Relaxed structures from a DFT study of these cases:
- the reaction NH2* + CF3COOH → O2CCF3* + NH3 on amorphous Si3N4 with 4.3 NH2 and 4.3 NH per nm²
- the reaction CF3COOH → O2CCF3* + H* (opening one of the surface's Si-N bonds) on amorphous Si3N4 with 4.3 NH2 and 4.3 NH per nm²
- the reaction CF3COOH → C2O2F3* + H* on amorphous Si3N4 with 4.3 NH2 and 4.3 NH per nm²
- CF3COOH adsorbed on amorphous Si3N4 with 4.3 NH2 and 4.3 NH per nm²

They can include metastable forms and reference structures, such as a clean host or a free molecule. Learned potentials proposed many of the starting structures, and made any amorphous part.

A slab (C2F3H29N46O2Si31), relaxed in r2SCAN+rVV10 with the first 39 atoms held:
113
Lattice="10.7284 0 0 0.5929 10.8538 0 0 0 27.5" pbc="T T F"
H 2.188 4.547 6
H 5.754 2.33 6.18
H 10.494 4.26 6.169
H 3.997 7.335 6.398
H 6.981 8.052 6.418
H 3.483 2.948 6.589
H 6.258 10.457 6.727
H 5.228 4.858 6.786
Si 1.007 4.578 6.898
H 1.956 8.568 7.009
H 10.335 1.802 7.178
N 3.734 6.919 7.282
Si 5.192 1.868 7.478
N 3.711 2.662 7.536
N 8.811 6.255 7.483
H 2.967 10.382 7.474
N 5.474 0.144 7.553
H 8.732 0.884 7.606
H 11.187 8.916 7.608
N 0.959 6.191 7.706
Si 7.428 7.49 7.714
N 8.138 0.096 7.828
Si 4.791 5.75 7.882
Si 2.231 7.385 7.867
N 10.335 8.554 8.019
N 1.193 3.546 8.276
Si 10.277 6.88 8.401
N 3.258 10.443 8.433
Si 10.619 2.415 8.501
N 6.178 6.616 8.522
Si 6.696 0.455 8.708
N 6.376 2.136 8.84
Si 2.89 3.427 8.774
Si 9.291 9.658 8.783
Si 8.696 4.95 8.914
N 7.897 8.588 8.904
N 9.094 3.269 8.985
N 3.942 4.813 9.137
N 2.371 7.853 9.543
Si 2.258 0.791 9.621
N 0.537 1.136 9.558
Si 3.491 9.256 9.623
Si 7.496 3.029 9.844
N 9.798 5.97 9.788
N 7.276 4.742 9.892
N 3.074 2.255 9.998
N 4.983 8.629 9.994
Si 6.642 8.917 10.039
Si 6.425 6.2 10.218
N 7.098 10.531 10.338
N 9.641 10.528 10.317
Si 3.925 5.087 10.825
N 3.406 10.541 10.82
Si 10.511 0.298 10.899
Si 1.98 7.042 11.091
N 7.021 7.596 11.111
N 5.009 6.282 11.24
N 2.296 5.331 11.269
Si 10.024 5.735 11.446
N 7.791 2.458 11.462
Si 8.413 10.35 11.509
Si 3.656 2.456 11.624
N 4.649 3.788 11.589
Si 4.728 7.943 11.613
N 0.939 9.699 11.623
N 10.52 4.113 11.812
N 0.395 7.043 11.759
N 3.038 7.985 12.123
N 4.742 1.273 12.237
N 10.492 1.366 12.274
Si 9.432 2.777 12.294
Si 10.612 8.558 12.343
Si 4.39 10.715 12.271
Si 1.447 4.263 12.406
N 8.956 8.861 12.355
H 5.098 4 12.479
N 8.723 6.027 12.512
Si 6.453 1.783 12.553
N 2.236 2.717 12.591
Si 7.9 7.509 12.574
N 5.251 9.281 12.594
Si 2.2 9.389 12.737
N 7.37 0.384 12.898
H 8.593 5.343 13.25
Si 1.273 1.428 13.257
N 2.932 10.836 13.312
H 5.762 9.1 13.458
H 7.798 10.661 13.712
N 6.192 2.908 13.813
N 9.024 3.187 13.926
N 0.916 8.711 13.872
N 1.467 4.974 13.98
N 7.02 7.653 14.035
H 6.984 3.407 14.196
H 0.746 5.652 14.183
H 6.427 6.882 14.316
H 9.869 3.466 14.417
H 1.128 7.862 14.388
H 8.654 2.405 14.461
H 5.498 2.679 14.51
H 0.514 9.423 14.559
H 1.489 4.293 14.728
N 0.821 1.873 14.847
H 7.585 7.971 14.826
H 0.072 1.303 15.241
H 1.6 1.842 15.495
O 10.422 10.495 15.476
O 9.08 8.706 15.711
C 9.366 9.904 15.811
F 7.071 10.605 15.816
F 7.934 1.268 16.341
C 8.261 10.805 16.44
F 8.08 10.526 17.734

A slab (C2F3H29N46O2Si31), relaxed in r2SCAN+rVV10 with the first 39 atoms held:
113
Lattice="10.7284 0 0 0.5929 10.8538 0 0 0 27.5" pbc="T T F"
H 2.188 4.547 6
H 5.754 2.33 6.18
H 10.494 4.26 6.169
H 3.997 7.335 6.398
H 6.981 8.052 6.418
H 3.483 2.948 6.589
H 6.258 10.457 6.727
H 5.228 4.858 6.786
Si 1.007 4.578 6.898
H 1.956 8.568 7.009
H 10.335 1.802 7.178
N 3.734 6.919 7.282
Si 5.192 1.868 7.478
N 3.711 2.662 7.536
N 8.811 6.255 7.483
H 2.967 10.382 7.474
N 5.474 0.144 7.553
H 8.732 0.884 7.606
H 11.187 8.916 7.608
N 0.959 6.191 7.706
Si 7.428 7.49 7.714
N 8.138 0.096 7.828
Si 4.791 5.75 7.882
Si 2.231 7.385 7.867
N 10.335 8.554 8.019
N 1.193 3.546 8.276
Si 10.277 6.88 8.401
N 3.258 10.443 8.433
Si 10.619 2.415 8.501
N 6.178 6.616 8.522
Si 6.696 0.455 8.708
N 6.376 2.136 8.84
Si 2.89 3.427 8.774
Si 9.291 9.658 8.783
Si 8.696 4.95 8.914
N 7.897 8.588 8.904
N 9.094 3.269 8.985
N 3.942 4.813 9.137
N 2.371 7.853 9.543
Si 2.262 0.794 9.618
N 0.541 1.145 9.57
Si 3.488 9.263 9.632
Si 7.493 3.033 9.843
N 9.805 5.961 9.79
N 7.276 4.745 9.893
N 3.086 2.262 9.995
N 4.978 8.631 10.005
Si 6.637 8.917 10.044
Si 6.424 6.207 10.217
N 7.103 10.531 10.34
N 9.644 10.524 10.315
Si 3.933 5.097 10.818
N 3.417 10.559 10.81
Si 10.523 0.266 10.905
Si 1.96 7.086 11.095
N 7.033 7.593 11.107
N 5.003 6.295 11.221
N 2.302 5.35 11.269
N 7.776 2.471 11.469
Si 10.014 5.76 11.456
Si 8.421 10.327 11.51
Si 3.677 2.45 11.612
N 4.648 3.803 11.616
Si 4.699 7.943 11.629
N 0.958 9.675 11.612
N 10.508 4.116 11.839
N 0.386 7.046 11.776
N 3.023 7.994 12.144
N 4.736 1.261 12.23
N 10.484 1.36 12.28
Si 9.4 2.755 12.303
Si 1.441 4.218 12.264
Si 4.368 10.704 12.269
Si 10.629 8.576 12.431
N 8.958 8.854 12.366
H 4.98 4.107 12.528
N 8.725 6.033 12.535
Si 6.442 1.767 12.556
N 2.227 2.716 12.551
Si 7.896 7.514 12.573
N 5.244 9.278 12.599
Si 2.138 9.374 12.845
N 7.373 0.376 12.886
Si 1.274 1.421 13.232
H 8.564 5.315 13.237
N 2.925 10.847 13.314
H 5.774 9.117 13.453
H 7.905 10.697 13.741
H 1.571 6.045 13.818
N 6.194 2.766 13.915
N 8.991 3.21 13.918
N 1.506 5.032 13.931
N 0.853 8.821 13.879
N 6.999 7.657 14.031
H 6.7 3.617 14.103
H 6.27 6.961 14.208
O 4.728 5.715 14.286
H 8.304 2.633 14.39
H 5.287 2.75 14.357
H 9.834 3.179 14.488
H 2.36 4.694 14.501
H 0.678 4.827 14.488
H 0.925 8.234 14.695
N 0.848 1.993 14.807
H 7.556 7.762 14.869
H 0.243 1.38 15.341
C 4.482 5.01 15.275
H 1.663 2.209 15.374
O 3.51 4.24 15.471
F 6.783 5.072 15.968
C 5.512 5.108 16.439
F 5.369 6.287 17.077
F 5.397 4.136 17.343

A slab (C2F3H29N46O2Si31), relaxed in r2SCAN+rVV10 with the first 39 atoms held:
113
Lattice="10.7284 0 0 0.5929 10.8538 0 0 0 27.5" pbc="T T F"
H 2.188 4.547 6
H 5.754 2.33 6.18
H 10.494 4.26 6.169
H 3.997 7.335 6.398
H 6.981 8.052 6.418
H 3.483 2.948 6.589
H 6.258 10.457 6.727
H 5.228 4.858 6.786
Si 1.007 4.578 6.898
H 1.956 8.568 7.009
H 10.335 1.802 7.178
N 3.734 6.919 7.282
Si 5.192 1.868 7.478
N 3.711 2.662 7.536
N 8.811 6.255 7.483
H 2.967 10.382 7.474
N 5.474 0.144 7.553
H 8.732 0.884 7.606
H 11.187 8.916 7.608
N 0.959 6.191 7.706
Si 7.428 7.49 7.714
N 8.138 0.096 7.828
Si 4.791 5.75 7.882
Si 2.231 7.385 7.867
N 10.335 8.554 8.019
N 1.193 3.546 8.276
Si 10.277 6.88 8.401
N 3.258 10.443 8.433
Si 10.619 2.415 8.501
N 6.178 6.616 8.522
Si 6.696 0.455 8.708
N 6.376 2.136 8.84
Si 2.89 3.427 8.774
Si 9.291 9.658 8.783
Si 8.696 4.95 8.914
N 7.897 8.588 8.904
N 9.094 3.269 8.985
N 3.942 4.813 9.137
N 2.371 7.853 9.543
Si 2.259 0.793 9.617
N 0.538 1.144 9.572
Si 3.486 9.264 9.632
Si 7.493 3.031 9.845
N 9.806 5.96 9.791
N 7.276 4.744 9.895
N 3.088 2.257 9.986
N 4.977 8.629 10.004
Si 6.637 8.916 10.042
Si 6.424 6.206 10.218
N 7.102 10.529 10.341
N 9.644 10.519 10.319
Si 3.933 5.1 10.818
N 3.415 10.558 10.81
Si 10.523 0.265 10.91
Si 1.956 7.087 11.098
N 7.039 7.589 11.099
N 5.007 6.294 11.24
N 2.297 5.353 11.252
N 7.781 2.465 11.468
Si 10.013 5.76 11.458
Si 8.419 10.325 11.513
Si 3.68 2.446 11.601
N 4.648 3.8 11.6
Si 4.691 7.948 11.625
N 0.954 9.672 11.617
N 10.508 4.12 11.85
N 11.109 7.046 11.782
N 3.021 7.996 12.144
N 4.74 1.26 12.224
N 10.488 1.359 12.285
Si 9.406 2.753 12.304
Si 1.449 4.217 12.255
Si 4.367 10.707 12.268
Si 10.624 8.576 12.441
N 8.949 8.851 12.38
N 2.229 2.713 12.53
H 5.027 4.051 12.51
N 8.727 6.033 12.542
Si 6.444 1.766 12.559
Si 7.889 7.508 12.568
N 5.248 9.281 12.593
Si 2.135 9.375 12.85
N 7.38 0.377 12.891
Si 1.282 1.428 13.236
H 8.538 5.302 13.223
N 2.926 10.847 13.315
H 5.743 9.117 13.465
H 7.891 10.687 13.737
N 6.167 2.794 13.881
N 8.984 3.201 13.919
N 1.568 5.031 13.907
H 1.011 5.884 13.938
N 0.852 8.822 13.885
N 6.963 7.622 14.019
H 2.594 5.287 14.111
H 6.782 3.518 14.21
H 6.228 6.935 14.171
H 8.401 2.532 14.41
H 5.322 2.689 14.424
H 9.832 3.298 14.472
O 4.115 5.541 14.59
H 1.286 4.389 14.651
H 0.94 8.231 14.697
N 0.897 2.03 14.809
H 7.508 7.676 14.871
H 1.744 2.229 15.341
H 0.288 1.45 15.373
C 4.23 4.64 15.465
O 3.542 3.628 15.64
F 6.559 5.178 15.812
C 5.401 4.882 16.465
F 5.656 3.827 17.239
F 5.132 5.928 17.265

A slab (C2F3H29N46O2Si31), relaxed in r2SCAN+rVV10 with the first 39 atoms held:
113
Lattice="10.7284 0 0 0.5929 10.8538 0 0 0 27.5" pbc="T T F"
H 2.188 4.547 6
H 5.754 2.33 6.18
H 10.494 4.26 6.169
H 3.997 7.335 6.398
H 6.981 8.052 6.418
H 3.483 2.948 6.589
H 6.258 10.457 6.727
H 5.228 4.858 6.786
Si 1.007 4.578 6.898
H 1.956 8.568 7.009
H 10.335 1.802 7.178
N 3.734 6.919 7.282
Si 5.192 1.868 7.478
N 3.711 2.662 7.536
N 8.811 6.255 7.483
H 2.967 10.382 7.474
N 5.474 0.144 7.553
H 8.732 0.884 7.606
H 11.187 8.916 7.608
N 0.959 6.191 7.706
Si 7.428 7.49 7.714
N 8.138 0.096 7.828
Si 4.791 5.75 7.882
Si 2.231 7.385 7.867
N 10.335 8.554 8.019
N 1.193 3.546 8.276
Si 10.277 6.88 8.401
N 3.258 10.443 8.433
Si 10.619 2.415 8.501
N 6.178 6.616 8.522
Si 6.696 0.455 8.708
N 6.376 2.136 8.84
Si 2.89 3.427 8.774
Si 9.291 9.658 8.783
Si 8.696 4.95 8.914
N 7.897 8.588 8.904
N 9.094 3.269 8.985
N 3.942 4.813 9.137
N 2.371 7.853 9.543
Si 2.256 0.793 9.616
N 0.536 1.139 9.555
Si 3.482 9.256 9.629
Si 7.493 3.033 9.849
N 9.792 5.979 9.789
N 7.277 4.751 9.897
N 3.067 2.26 10.003
N 4.981 8.638 9.98
Si 6.627 8.933 10.012
Si 6.405 6.2 10.219
N 7.097 10.536 10.337
N 9.644 10.529 10.3
Si 3.924 5.067 10.827
N 3.393 10.547 10.817
Si 10.51 0.294 10.888
Si 2.024 7.041 11.1
N 4.991 6.27 11.219
N 6.915 7.646 11.167
N 2.305 5.32 11.283
Si 10.045 5.744 11.445
N 7.782 2.472 11.468
Si 8.423 10.314 11.489
Si 3.645 2.444 11.634
N 4.646 3.772 11.605
Si 4.814 7.943 11.623
N 0.945 9.695 11.606
N 10.521 4.113 11.798
N 0.434 7.032 11.754
N 3.084 8.008 12.12
N 4.732 1.252 12.226
N 10.464 1.361 12.264
Si 9.425 2.788 12.28
Si 10.624 8.54 12.308
N 8.973 8.818 12.274
Si 4.355 10.71 12.277
Si 1.441 4.256 12.416
Si 6.444 1.746 12.544
H 5.084 4 12.494
N 8.758 6.054 12.52
N 2.22 2.7 12.609
Si 7.888 7.501 12.589
N 5.222 9.286 12.683
Si 2.198 9.379 12.736
N 7.271 0.276 12.866
H 6.172 9.547 12.933
H 8.511 5.309 13.165
Si 1.243 1.406 13.254
N 2.911 10.832 13.311
H 7.747 0.107 13.749
N 6.213 2.828 13.835
N 9.024 3.225 13.906
N 0.893 8.731 13.854
N 1.433 4.952 13.989
N 7.006 7.452 14.035
H 6.944 3.446 14.156
H 0.71 5.615 14.229
H 6.186 8.004 14.228
H 9.862 3.524 14.396
H 1.044 7.914 14.438
H 11.135 9.457 14.444
H 8.62 2.484 14.471
H 5.52 2.622 14.537
H 1.575 4.31 14.755
N 0.73 1.752 14.851
H 7.57 7.351 14.873
H 10.631 1.241 15.148
O 9.851 10.396 15.154
H 1.448 1.624 15.553
O 9.434 8.242 15.679
C 9.21 9.454 15.705
F 7.221 10.812 15.81
C 7.975 9.938 16.523
F 7.168 8.936 16.888
F 8.366 10.578 17.638

A slab (C2F3H29N46O2Si31), relaxed in r2SCAN+rVV10 with the first 39 atoms held:
113
Lattice="10.7284 0 0 0.5929 10.8538 0 0 0 27.5" pbc="T T F"
H 2.188 4.547 6
H 5.754 2.33 6.18
H 10.494 4.26 6.169
H 3.997 7.335 6.398
H 6.981 8.052 6.418
H 3.483 2.948 6.589
H 6.258 10.457 6.727
H 5.228 4.858 6.786
Si 1.007 4.578 6.898
H 1.956 8.568 7.009
H 10.335 1.802 7.178
N 3.734 6.919 7.282
Si 5.192 1.868 7.478
N 3.711 2.662 7.536
N 8.811 6.255 7.483
H 2.967 10.382 7.474
N 5.474 0.144 7.553
H 8.732 0.884 7.606
H 11.187 8.916 7.608
N 0.959 6.191 7.706
Si 7.428 7.49 7.714
N 8.138 0.096 7.828
Si 4.791 5.75 7.882
Si 2.231 7.385 7.867
N 10.335 8.554 8.019
N 1.193 3.546 8.276
Si 10.277 6.88 8.401
N 3.258 10.443 8.433
Si 10.619 2.415 8.501
N 6.178 6.616 8.522
Si 6.696 0.455 8.708
N 6.376 2.136 8.84
Si 2.89 3.427 8.774
Si 9.291 9.658 8.783
Si 8.696 4.95 8.914
N 7.897 8.588 8.904
N 9.094 3.269 8.985
N 3.942 4.813 9.137
N 2.371 7.853 9.543
Si 2.26 0.798 9.613
N 0.538 1.136 9.558
Si 3.482 9.263 9.633
Si 7.498 3.027 9.839
N 9.8 5.961 9.789
N 7.271 4.737 9.888
N 3.076 2.262 9.997
N 4.978 8.639 10.027
Si 6.639 8.916 10.036
Si 6.42 6.193 10.212
N 7.1 10.529 10.343
N 9.645 10.521 10.316
Si 3.917 5.098 10.823
N 3.418 10.563 10.807
Si 10.527 0.267 10.897
Si 1.962 7.064 11.105
N 7.048 7.582 11.079
N 5.009 6.287 11.241
N 2.292 5.343 11.271
N 7.793 2.452 11.455
Si 10.037 5.732 11.452
Si 8.421 10.349 11.509
Si 3.655 2.448 11.622
N 4.634 3.793 11.595
Si 4.691 7.939 11.632
N 0.964 9.679 11.611
N 10.533 4.107 11.827
N 11.106 7.049 11.759
N 4.742 1.265 12.234
N 3.027 7.99 12.153
N 10.488 1.351 12.268
Si 9.439 2.769 12.278
Si 4.376 10.705 12.255
Si 1.468 4.257 12.403
Si 10.635 8.571 12.413
N 8.956 8.866 12.371
Si 6.452 1.78 12.543
H 5.088 4.03 12.47
N 8.719 6.011 12.51
Si 7.935 7.497 12.497
N 2.229 2.69 12.585
N 5.277 9.272 12.604
Si 2.137 9.365 12.846
N 7.386 0.395 12.903
Si 1.272 1.393 13.231
H 8.591 5.354 13.275
N 2.95 10.821 13.32
H 5.479 9.111 13.582
H 7.779 10.659 13.698
N 6.199 2.863 13.839
N 9.009 3.196 13.899
O 7.019 7.585 13.894
N 0.842 8.81 13.88
N 1.59 4.959 13.97
H 1.177 5.87 14.107
H 6.893 3.524 14.157
H 8.554 2.464 14.432
H 5.35 2.831 14.378
H 9.826 3.492 14.422
H 0.956 8.114 14.603
H 1.37 4.345 14.743
N 0.789 1.806 14.839
H 9.122 8.506 14.984
H 10.689 1.315 15.152
C 7.542 7.382 15.162
O 8.916 7.606 15.278
H 1.521 1.635 15.518
H 6.325 5.82 15.515
N 7.314 6.031 15.565
F 7.132 9.684 15.704
F 5.477 8.303 15.959
C 6.81 8.417 16.06
H 7.653 5.87 16.506
F 7.139 8.269 17.349

A slab (C2F3H29N46O2Si31), relaxed in r2SCAN+rVV10 with the first 39 atoms held:
113
Lattice="10.7284 0 0 0.5929 10.8538 0 0 0 27.5" pbc="T T F"
H 2.188 4.547 6
H 5.754 2.33 6.18
H 10.494 4.26 6.169
H 3.997 7.335 6.398
H 6.981 8.052 6.418
H 3.483 2.948 6.589
H 6.258 10.457 6.727
H 5.228 4.858 6.786
Si 1.007 4.578 6.898
H 1.956 8.568 7.009
H 10.335 1.802 7.178
N 3.734 6.919 7.282
Si 5.192 1.868 7.478
N 3.711 2.662 7.536
N 8.811 6.255 7.483
H 2.967 10.382 7.474
N 5.474 0.144 7.553
H 8.732 0.884 7.606
H 11.187 8.916 7.608
N 0.959 6.191 7.706
Si 7.428 7.49 7.714
N 8.138 0.096 7.828
Si 4.791 5.75 7.882
Si 2.231 7.385 7.867
N 10.335 8.554 8.019
N 1.193 3.546 8.276
Si 10.277 6.88 8.401
N 3.258 10.443 8.433
Si 10.619 2.415 8.501
N 6.178 6.616 8.522
Si 6.696 0.455 8.708
N 6.376 2.136 8.84
Si 2.89 3.427 8.774
Si 9.291 9.658 8.783
Si 8.696 4.95 8.914
N 7.897 8.588 8.904
N 9.094 3.269 8.985
N 3.942 4.813 9.137
N 2.371 7.853 9.543
Si 2.258 0.79 9.621
N 0.537 1.135 9.556
Si 3.492 9.255 9.621
Si 7.495 3.032 9.842
N 9.798 5.97 9.789
N 7.275 4.744 9.889
N 3.072 2.256 10.001
N 4.984 8.627 9.991
Si 6.641 8.919 10.039
Si 6.425 6.201 10.218
N 7.1 10.533 10.341
N 9.642 10.521 10.315
Si 3.925 5.085 10.826
N 3.411 10.54 10.819
Si 10.51 0.294 10.894
Si 1.983 7.039 11.09
N 7.015 7.6 11.118
N 5.009 6.28 11.24
N 2.296 5.327 11.271
Si 10.026 5.735 11.447
N 7.788 2.47 11.459
Si 8.416 10.34 11.512
Si 3.652 2.454 11.628
N 4.645 3.787 11.595
Si 4.732 7.941 11.611
N 0.945 9.697 11.614
N 10.519 4.112 11.815
N 0.4 7.04 11.76
N 3.041 7.983 12.121
N 4.744 1.273 12.234
N 10.487 1.363 12.268
Si 9.429 2.775 12.289
Si 10.62 8.556 12.338
Si 4.396 10.713 12.269
Si 1.446 4.26 12.41
N 8.966 8.856 12.354
Si 6.455 1.783 12.55
H 5.095 3.999 12.484
N 8.724 6.028 12.511
N 2.231 2.711 12.598
Si 7.904 7.51 12.575
N 5.249 9.276 12.597
Si 2.206 9.39 12.732
N 7.362 0.376 12.883
Si 1.268 1.417 13.253
H 8.593 5.345 13.25
N 2.938 10.835 13.308
H 5.813 9.126 13.432
N 6.198 2.902 13.815
H 8.005 10.775 13.78
N 9.024 3.175 13.927
N 0.917 8.729 13.865
N 1.471 4.965 13.984
N 7.031 7.663 14.043
H 6.988 3.412 14.187
H 0.765 5.654 14.202
H 6.357 6.944 14.274
H 9.868 3.457 14.419
H 1.103 7.895 14.415
H 8.655 2.389 14.456
H 5.512 2.67 14.518
H 11.205 9.45 14.514
H 1.518 4.292 14.738
N 0.791 1.816 14.849
H 7.638 7.832 14.848
H 10.741 1.264 15.205
O 10.23 10.44 15.406
H 1.548 1.742 15.52
O 9.28 8.42 15.702
F 7.031 0.439 15.927
C 9.363 9.644 15.853
C 8.249 10.345 16.685
F 7.304 9.504 17.108
F 8.161 0.122 17.754

A slab (C2F3H29N46O2Si31), relaxed in r2SCAN+rVV10 with the first 39 atoms held:
113
Lattice="10.7284 0 0 0.5929 10.8538 0 0 0 27.5" pbc="T T F"
H 2.188 4.547 6
H 5.754 2.33 6.18
H 10.494 4.26 6.169
H 3.997 7.335 6.398
H 6.981 8.052 6.418
H 3.483 2.948 6.589
H 6.258 10.457 6.727
H 5.228 4.858 6.786
Si 1.007 4.578 6.898
H 1.956 8.568 7.009
H 10.335 1.802 7.178
N 3.734 6.919 7.282
Si 5.192 1.868 7.478
N 3.711 2.662 7.536
N 8.811 6.255 7.483
H 2.967 10.382 7.474
N 5.474 0.144 7.553
H 8.732 0.884 7.606
H 11.187 8.916 7.608
N 0.959 6.191 7.706
Si 7.428 7.49 7.714
N 8.138 0.096 7.828
Si 4.791 5.75 7.882
Si 2.231 7.385 7.867
N 10.335 8.554 8.019
N 1.193 3.546 8.276
Si 10.277 6.88 8.401
N 3.258 10.443 8.433
Si 10.619 2.415 8.501
N 6.178 6.616 8.522
Si 6.696 0.455 8.708
N 6.376 2.136 8.84
Si 2.89 3.427 8.774
Si 9.291 9.658 8.783
Si 8.696 4.95 8.914
N 7.897 8.588 8.904
N 9.094 3.269 8.985
N 3.942 4.813 9.137
N 2.371 7.853 9.543
Si 2.263 0.794 9.62
N 0.542 1.137 9.559
Si 3.483 9.262 9.622
Si 7.495 3.028 9.84
N 9.794 5.971 9.785
N 7.275 4.743 9.894
N 3.077 2.262 10.001
N 4.982 8.635 9.972
Si 6.638 8.931 10.027
Si 6.417 6.196 10.214
N 7.104 10.537 10.341
N 9.647 10.526 10.31
Si 3.911 5.087 10.822
N 3.427 10.55 10.809
Si 10.528 0.265 10.894
Si 1.967 7.062 11.102
N 6.975 7.614 11.128
N 5 6.279 11.226
N 2.292 5.341 11.282
Si 10.033 5.742 11.444
N 7.782 2.455 11.457
Si 8.429 10.341 11.506
Si 3.649 2.45 11.631
N 4.633 3.792 11.604
Si 4.764 7.951 11.585
N 0.976 9.669 11.588
N 10.513 4.103 11.789
N 0.387 7.045 11.762
N 4.737 1.269 12.242
N 3.057 7.969 12.17
N 10.477 1.35 12.268
Si 9.427 2.77 12.267
N 8.968 8.857 12.342
Si 4.375 10.709 12.268
Si 1.436 4.251 12.391
Si 10.645 8.571 12.418
H 5.064 4.038 12.489
N 8.723 6.035 12.505
Si 6.445 1.774 12.551
N 2.217 2.7 12.587
Si 7.917 7.52 12.55
N 5.247 9.281 12.597
Si 2.139 9.382 12.837
N 7.377 0.381 12.894
Si 1.261 1.4 13.236
H 8.546 5.317 13.201
N 2.939 10.84 13.311
H 5.848 9.154 13.406
H 3.527 7.038 13.551
H 7.877 10.678 13.731
N 6.195 2.843 13.855
N 9.006 3.223 13.89
N 0.862 8.819 13.863
N 1.465 4.929 13.97
N 7.046 7.676 14.036
H 6.881 3.504 14.183
H 0.965 5.788 14.151
O 4.076 6.483 14.214
H 6.298 7.017 14.222
H 8.544 2.497 14.425
H 5.351 2.807 14.402
H 9.845 3.479 14.402
H 1.003 8.19 14.641
H 1.341 4.273 14.73
N 0.774 1.812 14.841
H 7.632 7.737 14.859
H 10.698 1.29 15.167
C 3.526 6.433 15.403
H 1.517 1.683 15.518
O 2.592 7.058 15.829
F 3.928 4.147 15.92
F 5.611 5.501 16.126
C 4.275 5.398 16.278
F 3.991 5.555 17.563

A slab (C2F3H29N46O2Si31), relaxed in r2SCAN+rVV10 with the first 39 atoms held:
113
Lattice="10.7284 0 0 0.5929 10.8538 0 0 0 27.5" pbc="T T F"
H 2.188 4.547 6
H 5.754 2.33 6.18
H 10.494 4.26 6.169
H 3.997 7.335 6.398
H 6.981 8.052 6.418
H 3.483 2.948 6.589
H 6.258 10.457 6.727
H 5.228 4.858 6.786
Si 1.007 4.578 6.898
H 1.956 8.568 7.009
H 10.335 1.802 7.178
N 3.734 6.919 7.282
Si 5.192 1.868 7.478
N 3.711 2.662 7.536
N 8.811 6.255 7.483
H 2.967 10.382 7.474
N 5.474 0.144 7.553
H 8.732 0.884 7.606
H 11.187 8.916 7.608
N 0.959 6.191 7.706
Si 7.428 7.49 7.714
N 8.138 0.096 7.828
Si 4.791 5.75 7.882
Si 2.231 7.385 7.867
N 10.335 8.554 8.019
N 1.193 3.546 8.276
Si 10.277 6.88 8.401
N 3.258 10.443 8.433
Si 10.619 2.415 8.501
N 6.178 6.616 8.522
Si 6.696 0.455 8.708
N 6.376 2.136 8.84
Si 2.89 3.427 8.774
Si 9.291 9.658 8.783
Si 8.696 4.95 8.914
N 7.897 8.588 8.904
N 9.094 3.269 8.985
N 3.942 4.813 9.137
N 2.371 7.853 9.543
Si 2.259 0.793 9.616
N 0.538 1.144 9.571
Si 3.486 9.264 9.632
Si 7.494 3.03 9.844
N 9.806 5.96 9.791
N 7.276 4.744 9.895
N 3.088 2.257 9.987
N 4.977 8.629 10.004
Si 6.637 8.916 10.042
Si 6.424 6.206 10.218
N 7.102 10.529 10.341
N 9.644 10.519 10.319
Si 3.933 5.1 10.819
N 3.416 10.559 10.81
Si 10.523 0.265 10.909
Si 1.956 7.087 11.099
N 7.039 7.589 11.099
N 5.008 6.294 11.241
N 2.297 5.353 11.254
N 7.782 2.464 11.468
Si 10.013 5.76 11.458
Si 8.42 10.326 11.512
Si 3.68 2.447 11.602
N 4.648 3.799 11.599
Si 4.691 7.948 11.625
N 0.955 9.672 11.615
N 11.109 7.046 11.783
N 10.508 4.12 11.851
N 3.022 7.997 12.144
N 4.74 1.26 12.225
N 10.489 1.359 12.284
Si 9.407 2.752 12.303
Si 1.449 4.218 12.257
Si 4.367 10.708 12.268
Si 10.624 8.577 12.441
N 8.949 8.852 12.379
N 2.229 2.713 12.531
H 5.035 4.047 12.507
N 8.725 6.032 12.54
Si 6.444 1.766 12.558
Si 7.89 7.508 12.568
N 5.249 9.281 12.592
Si 2.135 9.375 12.85
N 7.381 0.378 12.892
Si 1.282 1.428 13.236
H 8.539 5.303 13.224
N 2.926 10.847 13.314
H 5.744 9.117 13.465
H 7.886 10.684 13.736
N 6.166 2.8 13.875
N 8.984 3.197 13.92
N 1.565 5.031 13.91
H 1.009 5.885 13.937
N 0.851 8.824 13.884
N 6.967 7.625 14.02
H 2.591 5.286 14.123
H 6.792 3.51 14.214
H 6.238 6.933 14.18
H 8.411 2.52 14.411
H 5.326 2.687 14.425
H 9.834 3.297 14.469
O 4.102 5.534 14.616
H 1.279 4.39 14.652
H 0.939 8.233 14.697
N 0.894 2.028 14.808
H 7.513 7.693 14.87
H 1.738 2.228 15.343
H 0.282 1.448 15.368
C 4.221 4.615 15.471
O 3.524 3.607 15.636
F 6.539 5.206 15.817
C 5.405 4.821 16.462
F 5.71 3.717 17.148
F 5.114 5.791 17.346
